Relaxed crystal structures

Dy2V2O7 (Fd-3m), relaxed in r2SCAN+U:
{"group": "Fd-3m", "origin": 2, "cell": {"a": 9.994}, "sites": [["Dy", "16d", 0.5, 0.5, 0.5], ["V", "16c", 0, 0, 0], ["O", "48f", 0.3303, 0.125, 0.125], ["O", "8b", 0.375, 0.375, 0.375]]}

HfVO4 (Pca21), relaxed in r2SCAN+U:
{"group": "Pca2_1", "cell": {"a": 5.368, "b": 9.46, "c": 5.029}, "sites": [["Hf", "4a", 0.9638, 0.8622, 0.25], ["V", "4a", 0.9219, 0.3823, 0.1967], ["O", "4a", 0.159, 0.0187, 0.4307], ["O", "4a", 0.1811, 0.7392, -0.0251], ["O", "4a", 0.1055, 0.5177, 0.3328], ["O", "4a", 0.1568, 0.2555, 0.0721]]}

HfV3O8 (Pc), relaxed in r2SCAN+U:
{"group": "Pc", "cell": {"a": 9.276, "b": 5.277, "c": 4.973, "beta": 85.59}, "sites": [["Hf", "2a", 0.002, 0.23, 0.26], ["V", "2a", 0.261, 0.6722, 0.3071], ["V", "2a", 0.5043, 0.1687, 0.2662], ["V", "2a", 0.7484, 0.6762, 0.2303], ["O", "2a", 0.1427, 0.4178, 0.5071], ["O", "2a", 0.1327, 0.9044, 0.4167], ["O", "2a", 0.3697, 0.3763, 0.1195], ["O", "2a", 0.4025, 0.8789, 0.104], ["O", "2a", 0.6475, 0.3572, 0.3863], ["O", "2a", 0.6174, 0.8639, 0.3967], ["O", "2a", 0.8769, 0.4338, -0.012], ["O", "2a", 0.8876, 0.9135, 0.0936]]}

HfVO4 (P21/c), relaxed in r2SCAN+U:
{"group": "P2_1/c", "cell": {"a": 10.068, "b": 5.08, "c": 5.275, "beta": 103.64}, "sites": [["Hf", "4e", 0.8822, 0.0516, 0.1949], ["V", "4e", 0.3858, 0.0854, 0.261], ["O", "4e", 0.9771, 0.7552, 0.4705], ["O", "4e", 0.7663, 0.3226, 0.3282], ["O", "4e", 0.2796, 0.2952, 0.4162], ["O", "4e", 0.4939, 0.7851, 0.3889]]}

ZrV3O8 (Pc), relaxed in r2SCAN+U:
{"group": "Pc", "cell": {"a": 9.286, "b": 5.285, "c": 4.99, "beta": 85.32}, "sites": [["Zr", "2a", 0.002, 0.2324, 0.26], ["V", "2a", 0.2611, 0.6717, 0.3104], ["V", "2a", 0.5036, 0.1678, 0.2674], ["V", "2a", 0.7471, 0.6754, 0.2292], ["O", "2a", 0.1412, 0.4222, 0.5149], ["O", "2a", 0.1342, 0.906, 0.4162], ["O", "2a", 0.3689, 0.3761, 0.1227], ["O", "2a", 0.4022, 0.8789, 0.1055], ["O", "2a", 0.6462, 0.3565, 0.3855], ["O", "2a", 0.6166, 0.8631, 0.3969], ["O", "2a", 0.8744, 0.4335, 0.9865], ["O", "2a", 0.8866, 0.9125, 0.0933]]}

HfV3O8 (Pca21), relaxed in r2SCAN+U:
{"group": "Pca2_1", "cell": {"a": 5.363, "b": 18.404, "c": 4.96}, "sites": [["Hf", "4a", 0.9672, 0.9288, 0.25], ["V", "4a", 0.9241, 0.1978, 0.1947], ["V", "4a", 0.0825, 0.3192, 0.6935], ["V", "4a", 0.9164, 0.4393, 0.1915], ["O", "4a", 0.1609, 0.0096, 0.4317], ["O", "4a", 0.183, 0.8655, 0.9713], ["O", "4a", 0.1573, 0.132, 0.0727], ["O", "4a", 0.1163, 0.2645, 0.3422], ["O", "4a", 0.8912, 0.2508, 0.8392], ["O", "4a", 0.1305, 0.3729, 0.0181], ["O", "4a", 0.1313, 0.6144, 0.0188], ["O", "4a", 0.1128, 0.5052, 0.3436]]}

HfV3O8 (Pc), relaxed in r2SCAN+U:
{"group": "Pc", "cell": {"a": 10.185, "b": 4.577, "c": 5.487, "beta": 97.31}, "sites": [["Hf", "2a", 0, 0.7616, 0], ["V", "2a", 0.2632, 0.7346, 0.7417], ["V", "2a", 0.5017, 0.7615, 0.5349], ["V", "2a", 0.7443, 0.7427, 0.2391], ["O", "2a", 0.0929, 0.0693, 0.2255], ["O", "2a", 0.9225, 0.4196, 0.7942], ["O", "2a", 0.3335, 0.0494, 0.9906], ["O", "2a", 0.191, 0.4561, 0.5401], ["O", "2a", 0.5776, 0.0443, 0.7333], ["O", "2a", 0.4361, 0.4534, 0.2868], ["O", "2a", 0.8166, 0.0369, 0.4958], ["O", "2a", 0.6751, 0.4565, 0.0473]]}
